Relaxed structures: amorphous As40Ga10Te50

A learned potential made each cell by melting and quenching, and set its density. DFT then relaxed only the atoms.

A cell of the glass (32 As, 8 Ga and 40 Te atoms), relaxed in r2SCAN-D3:
80
Lattice="13.6933 0 0 0 13.6933 0 0 0 13.6933" pbc="T T T"
As 3.834 3.621 0.518
Te 11.729 7.183 0.501
Te 7.82 9.287 0.538
Te 12.289 11.063 0.637
Te 1.705 13.641 0.705
As 9.794 4.179 0.856
Ga 6.138 4.461 0.863
Te 7.815 2.293 1.503
As 1.242 11.271 1.53
As 12.074 3.452 1.681
Te 2.158 7.234 1.787
As 5.164 12.985 1.908
Ga 9.963 8.474 1.968
As 4.405 10.603 2.133
As 11.792 1.071 2.305
Te 6.169 6.451 2.505
Ga 13.347 6.676 2.513
As 0.56 1.163 2.787
As 6.71 9.943 2.902
As 7.342 12.383 2.945
Te 10.913 10.722 2.979
As 1.701 4.031 3.511
As 12.965 4.554 3.724
Te 9.179 6.855 3.901
Te 4.806 2.709 4.546
Te 8.741 3.115 4.468
Te 0.243 12.959 4.514
Ga 5.256 5.296 4.633
Te 13.125 8.244 4.695
Te 2.703 6.222 4.864
Te 3.042 12.811 4.93
Te 6.313 12.845 5.367
As 2.366 2.687 5.524
As 10.791 7.671 5.794
Ga 8.005 1.07 5.907
Te 4.417 9.037 5.962
As 2.311 10.51 6.053
Te 10.43 13.552 6.081
Ga 8.437 4.513 6.691
As 12.453 3.682 6.797
Te 6.384 6.037 6.916
As 2.804 4.611 7.019
As 10.751 5.475 7.226
Te 7.934 10.073 7.372
Te 0.111 7.403 7.582
Ga 9.972 11.605 7.816
Te 12.272 10.37 7.895
As 0.593 4.886 8.027
As 5.415 10.872 8.099
Te 7.93 2.43 8.319
Ga 10.19 1.143 8.411
Te 4.404 1.197 8.477
Te 2.303 11.128 8.666
Te 0.623 13.433 8.731
Te 12.336 2.42 9.129
Te 9.07 7.747 9.26
Te 6.161 13.08 9.57
As 10.791 5.766 9.738
Te 5.643 8.962 9.937
Te 10.343 12.844 10.224
As 2.575 0.667 10.252
Te 3.029 7.967 10.335
Te 12.936 7.337 10.456
As 12.184 9.879 10.465
Te 2.076 3.237 10.738
As 5.312 5.198 10.953
As 8.3 11.264 10.965
As 9.836 9.216 11.285
As 4.439 3.067 11.916
Te 10.54 2.835 12.396
Te 7.466 5.268 12.416
As 4.308 6.93 12.406
Te 7.761 1.375 12.46
Te 2.14 10.486 12.801
Te 13.535 3.478 13.127
As 5.586 12.578 13.121
As 8.036 12.178 13.315
As 4.71 10.209 13.374
As 2.497 5.577 13.456
Te 11.569 0.114 13.561

A cell of the glass (32 As, 8 Ga and 40 Te atoms), relaxed in r2SCAN-D3:
80
Lattice="13.6933 0 0 0 13.6933 0 0 0 13.6933" pbc="T T T"
As 12.861 3.781 0.118
Te 3.295 9.154 0.063
Te 13.632 11.342 0.331
Te 3.727 5.214 0.498
Te 10.878 6.917 0.489
Te 4.205 12.497 0.781
Te 7.994 11.229 0.969
Te 11.017 0.766 1.297
As 7.488 3.531 1.399
As 2.13 2.127 1.613
As 10.607 11.851 1.638
Te 0.225 5.634 1.723
Ga 1.843 12.132 1.901
As 4.431 1.094 2.031
Te 7.614 1.058 2.043
As 3.448 8.178 2.487
Te 10.257 4.368 3.008
Te 6.025 8.58 3.217
As 9.689 8.639 3.203
Te 0.911 0.54 3.257
Te 12.278 8.852 3.432
As 6.745 4.603 3.642
Te 2.401 10.262 3.841
Te 4.121 4.071 3.886
As 0.49 4.486 4.084
As 9.67 2 4.181
Te 10.366 12.415 4.203
As 3.941 0.167 4.374
Ga 5.022 10.587 4.586
Te 6.361 12.84 4.579
As 8.814 10.369 4.729
As 1.104 6.843 4.822
As 11.855 4.782 5.074
As 9.52 7.316 5.435
Te 7.537 2.914 5.512
As 4.368 2.195 5.758
Te 6.938 7.124 5.909
Ga 12.21 9.578 5.982
Te 11.601 2.426 6.158
Te 3.378 6.512 6.163
Te 13.44 11.938 6.189
Te 1.882 2.08 6.735
As 9.857 9.421 6.74
Te 13.495 7.436 7.085
Te 4.939 10.14 7.25
As 2.384 8.698 7.429
As 3.467 12.359 7.472
Te 8.758 13.091 7.915
Te 8.486 5.752 8.006
As 1.332 11.218 8.127
Te 5.961 2.862 8.965
As 2.545 3.224 9.006
Ga 8.058 1.323 9.537
Te 11.914 10.503 9.572
Te 10.003 3.203 9.655
Ga 9.437 11.499 9.851
Te 0.078 2.915 9.963
As 2.667 8.731 9.971
As 8.977 7.376 10.06
Te 3.951 12.808 10.083
Te 4.437 6.83 10.195
Te 7.507 9.613 10.345
As 4.087 1.821 10.418
Te 1.13 12.756 10.39
As 11.741 8.155 10.692
Te 0.629 7.316 10.929
Te 11.809 0.365 10.959
As 7.718 5.702 11.437
Te 7.636 0.467 11.939
As 9.743 12.647 12.012
As 9.483 4.049 12.112
As 1.13 3.527 12.301
As 11.624 5.344 12.262
Ga 4.72 7.198 12.774
As 11.056 9.159 12.868
Ga 8.575 9.393 12.853
As 1.617 1.208 13.03
Ga 13.073 0.166 13.35
Te 5.477 3.235 13.394
Te 7.283 7.096 13.652

A cell of the glass (32 As, 8 Ga and 40 Te atoms), relaxed in r2SCAN-D3:
80
Lattice="13.6933 0 0 0 13.6933 0 0 0 13.6933" pbc="T T T"
Te 9.18 9.208 0.11
Ga 11.266 10.848 0.522
Te 3.709 1.068 0.6
Te 8.164 5.691 1.099
As 4.15 5.676 1.176
As 2.187 4.064 1.382
As 6.729 3.517 1.5
As 12.596 9.101 1.695
Ga 3.981 12.293 1.734
As 10.175 4.111 1.799
Te 0.104 5.522 1.779
As 10.423 7.858 1.926
As 8.725 2.066 2.126
Te 3.41 7.994 2.186
Te 6.541 12.42 2.218
Te 10.445 12.508 2.43
Te 0.598 0.712 2.916
Te 4.511 1.754 3.388
Ga 1.454 6.911 3.541
As 2.382 11.452 3.482
As 12.075 1.979 3.571
As 2.299 3.185 3.742
As 12.915 10.337 3.766
Te 6.723 8.478 3.91
Te 9.507 8.644 4.41
As 10.7 11.055 4.567
As 9.004 3.191 4.741
As 12.787 3.986 4.879
As 10.571 5.126 4.855
As 3.55 9.911 5.044
As 5.955 10.699 5.097
As 1.593 13.136 5.095
Te 3.011 5.448 5.199
Te 13.466 8.128 5.245
Te 6.869 4.458 5.409
As 11.704 0.732 5.699
Te 7.707 13.617 5.674
Te 4.054 0.322 5.859
As 9.507 1.572 6.573
As 12.303 2.789 7
As 1.044 5.327 6.971
Te 10.537 5.788 7.41
Te 2.733 10.899 7.357
Ga 1.104 8.865 7.619
Te 1.178 2.714 7.693
Ga 8.1 4.986 7.692
Te 6.302 10.352 7.77
As 8.904 9.608 7.974
Ga 6.675 13.089 8.052
Te 2.405 6.793 8.655
Te 12.481 9.354 8.673
Te 10.196 11.851 8.672
Te 4.409 0.539 8.766
Te 6.321 6.623 8.789
Te 0.045 13.465 9.088
Te 7.568 2.986 9.283
As 5.189 4.082 9.419
Te 8.202 13.028 10.118
Ga 0.207 3.323 10.209
Te 11.961 1.557 10.25
Te 8.802 8.775 10.438
Te 13.291 5.833 10.565
Te 3.687 12.067 10.954
Ga 1.635 0.036 11.183
As 7.078 6.62 11.307
Te 10.728 5.142 11.388
Te 12.989 9.457 11.374
Te 2.313 2.562 11.484
As 4.97 7.948 11.629
As 5.478 4.574 11.78
As 12.019 11.829 12.072
As 5.611 0.856 12.501
As 3.561 5.996 12.473
As 7.124 2.847 12.839
Te 11.43 3.285 13.294
Te 0.288 12.998 13.323
Te 9.218 0.819 13.39
Te 3.097 10.665 13.431
As 7.17 12.754 13.362
Te 5.696 9.497 13.581

A cell of the glass (32 As, 8 Ga and 40 Te atoms), relaxed in r2SCAN-D3:
80
Lattice="13.6933 0 0 0 13.6933 0 0 0 13.6933" pbc="T T T"
Ga 2.708 6.579 0.247
As 9.77 13.601 0.273
As 4.057 9.929 1.1
Te 5.189 5.995 1.178
Te 7.529 9.949 1.301
Te 1.87 8.689 1.521
Te 9.188 6.04 1.785
Te 11.84 9.478 1.777
Te 3.397 2.629 2.407
Ga 9.495 8.538 2.451
As 5.602 8.625 2.472
Te 0.767 12.166 2.564
Te 12.763 1.912 2.899
As 4.849 12.719 2.901
As 13.229 5.476 2.955
As 5.681 1.316 3.27
As 11.043 4.341 3.316
As 10.223 12.17 3.35
Ga 4.51 4.814 3.432
Te 8.828 0.747 3.606
Te 12.923 7.897 3.932
Ga 12.431 13.165 3.891
Ga 1.36 2.35 4.079
As 6.596 11.572 4.196
Ga 2.808 12.41 4.201
Te 6.678 4.196 4.725
Te 2.765 6.326 4.795
As 0.719 4.652 4.987
Te 9.015 8.758 4.978
As 5.521 9.448 4.953
Te 3.027 10.112 5.472
As 10.057 11.086 5.567
As 5.566 2.001 5.663
As 12.504 10.421 5.716
Te 10.581 4.881 5.817
Te 2.115 0.624 5.906
Ga 7.729 0.856 5.999
As 12.71 6.255 6.565
Te 12.985 12.962 6.699
Te 6.781 12.199 6.758
As 7.13 6.231 7.391
Ga 3.552 6.625 7.481
Te 9.479 1.772 7.74
Te 12.066 8.944 7.869
Te 0.427 3.051 7.987
Te 5.584 8.17 8.235
Te 3.902 4.219 8.338
Te 1.507 8.046 8.366
Te 9.193 9.072 8.417
As 9.278 6.479 8.559
As 3.797 12.624 8.556
As 6.492 4.231 8.721
As 12.467 4.927 8.677
As 8.833 13.301 9.039
Te 11.223 12.223 9.213
Te 5.164 1.02 9.41
Te 1.268 12.55 9.515
As 0.41 6.247 10.015
Te 4.837 11.016 10.322
Te 0.805 2.237 10.588
As 8.365 1.004 11.012
As 8.926 6.105 11.002
As 1.977 4.513 11.196
Te 6.538 5.182 11.181
Te 12.624 8.094 11.208
Te 9.876 10.068 11.229
Te 3.239 7.58 11.586
As 10.989 4.847 11.758
As 4.286 1.076 11.919
As 10.611 1.231 12.026
Te 1.526 12.214 12.288
As 4.116 12.349 12.451
Te 5.393 8.785 12.72
As 7.674 13.028 12.73
As 9.068 7.817 12.786
As 11.344 6.813 13.264
Te 11.213 11.515 13.321
Te 10.017 3.291 13.528
Te 6.262 1.393 13.613
Te 0.893 4.726 13.557

A cell of the glass (32 As, 8 Ga and 40 Te atoms), relaxed in r2SCAN-D3:
80
Lattice="13.6933 0 0 0 13.6933 0 0 0 13.6933" pbc="T T T"
As 7.007 9.767 0.047
Te 6.253 5.806 0.082
As 12.608 3.494 0.257
As 8.296 13.632 0.367
Te 0.909 8.613 0.579
Te 3.585 8.039 0.962
Te 10.511 12.521 1.432
Te 0.402 1.71 1.514
As 10.673 5.819 2.019
As 7.02 11.122 2.088
Te 6.889 2.887 2.375
Te 2.792 5.012 2.365
Te 2.069 11.979 2.459
Te 8.341 6.843 2.58
As 9.301 10.262 2.576
Ga 0.071 8.831 3.096
Te 10.603 3.548 3.407
Te 13.266 11.392 3.485
As 7.898 0.783 3.61
Ga 4.694 3.642 3.6
Te 12.332 6.775 3.84
Te 5.758 9.609 3.897
As 1.102 3.424 4.314
Ga 3.231 10.604 4.324
Te 3.138 1.736 4.696
As 8.381 4.385 4.658
Te 2.017 8.357 4.819
As 5.889 13.555 4.781
Te 9.435 11.021 5.064
Ga 6.819 11.407 5.59
As 8.379 2.035 5.665
Te 5.355 5.11 5.698
Te 12.767 1.389 6.002
Te 9.35 7.968 6.147
Te 1.558 4.942 6.36
Te 3.308 12.076 6.513
Ga 4.723 2.793 6.722
As 6.46 1.029 6.912
Ga 10.313 1.249 6.968
Te 12.388 5.076 7.001
Te 9.167 5.272 7.123
As 4.139 8.238 7.284
Ga 7.758 8.932 7.943
Te 10.103 12.53 7.943
As 6.611 11.077 7.989
As 1.986 1.007 8.148
Te 0.349 9.205 8.132
As 4.254 10.458 8.344
As 2.119 7.316 8.425
As 13.274 1.423 8.558
Te 5.997 7.046 8.791
Te 3.272 3.252 9.026
As 13.219 3.883 9.176
Te 9.401 2.402 9.257
Te 10.587 7.344 9.71
As 1.866 13.004 9.921
As 8.972 9.323 10.091
As 10.102 13.492 10.351
As 11.136 3.901 10.518
Te 4.433 12.823 10.564
As 0.185 9.293 10.79
As 5.315 3.42 10.892
Te 12.218 11.819 10.928
Te 2.42 7.881 10.991
As 7.027 8.194 11.124
As 12.314 7.48 11.644
As 1.493 0.997 11.707
Te 8.266 6.038 11.848
Te 8.198 11.855 11.985
As 11.727 2.023 12.129
As 4.196 5.282 12.089
Te 0.687 4.933 12.597
As 3.53 0.04 12.837
Ga 10.631 11.025 12.85
Te 5.359 1.897 13.044
Te 9.281 2.195 13.193
Te 4.535 10.23 13.167
Te 13.596 13.341 13.322
As 2.792 3.802 13.608
Te 11.041 8.598 13.623

A cell of the glass (32 As, 8 Ga and 40 Te atoms), relaxed in r2SCAN-D3:
80
Lattice="13.6933 0 0 0 13.6933 0 0 0 13.6933" pbc="T T T"
As 11.647 9.342 0.538
Te 1.516 2.025 0.613
Te 5.988 5.998 0.907
Te 2.601 8.207 1.104
Te 0.188 10.592 1.066
Te 11.387 2.046 1.276
As 12.475 13.117 1.305
Te 4.959 1.787 1.374
Te 8.49 9.598 1.443
As 8.99 6.998 1.5
As 0.993 0.05 2.237
As 7.375 2.406 2.166
As 2.281 3.802 2.428
Ga 4.972 7.859 2.389
Te 8.197 13.541 2.461
Te 0.058 5.201 2.639
As 6.134 10.039 2.57
As 10.966 7.053 2.99
Te 4.426 13.593 3.287
Ga 1.506 7.205 3.356
As 10.347 0.973 3.485
As 11.496 12.441 3.474
Te 9.678 4.876 3.821
As 13.606 1.47 3.932
Te 2.636 10.767 4.094
As 9.845 8.685 4.505
Te 3.893 6.755 4.592
Te 0.389 9.204 4.623
As 1.814 2.846 4.674
As 7.826 7.19 4.769
As 3.974 1.735 5.102
Te 6.665 9.746 5.165
As 13.125 13.128 5.292
Te 7.521 2.09 5.644
Ga 4.071 9.205 5.613
Te 11.258 4.089 5.909
Te 9.173 12.23 6.485
Te 11.116 0.567 6.651
Te 11.288 8.449 6.667
As 3.199 0.254 6.902
As 5.181 12.499 6.856
Te 7.895 6.44 7.283
Te 0.901 5.614 7.379
As 7.251 0.182 7.53
Ga 7.103 3.843 7.526
Ga 10.583 6.084 7.47
Te 4.473 4.148 7.599
Te 0.157 2.771 7.689
Te 3.739 9.069 8.153
Ga 3.572 1.886 8.696
As 9.801 10.979 9.007
As 4.723 11.334 9.071
As 10.423 2.943 9.225
Te 12.312 11.904 9.198
As 13.484 9.503 9.287
As 2.375 12.102 9.562
Te 7.864 3.159 9.919
Ga 4.213 5.251 9.943
Te 11.283 5.36 9.855
Te 1.682 6.154 9.886
Te 1.418 2.487 10.096
Te 8.311 12.631 10.283
Te 6.185 6.806 10.66
Te 5.056 1.06 10.834
As 11.673 8.767 10.82
As 1.506 10.173 10.931
Te 11.457 1.511 11.124
As 2.81 13.49 11.575
As 4.146 8.021 11.669
Te 4.112 3.52 11.993
As 11.472 10.856 12.143
As 0.111 11.697 12.303
Te 5.541 9.986 12.746
As 12.459 7.484 12.822
Te 10.093 6.263 12.925
Ga 9.713 1.403 13.044
Te 8.523 12.768 13.271
Te 7.894 3.204 13.371
As 3.697 6.237 13.395
Te 3.702 11.875 13.475
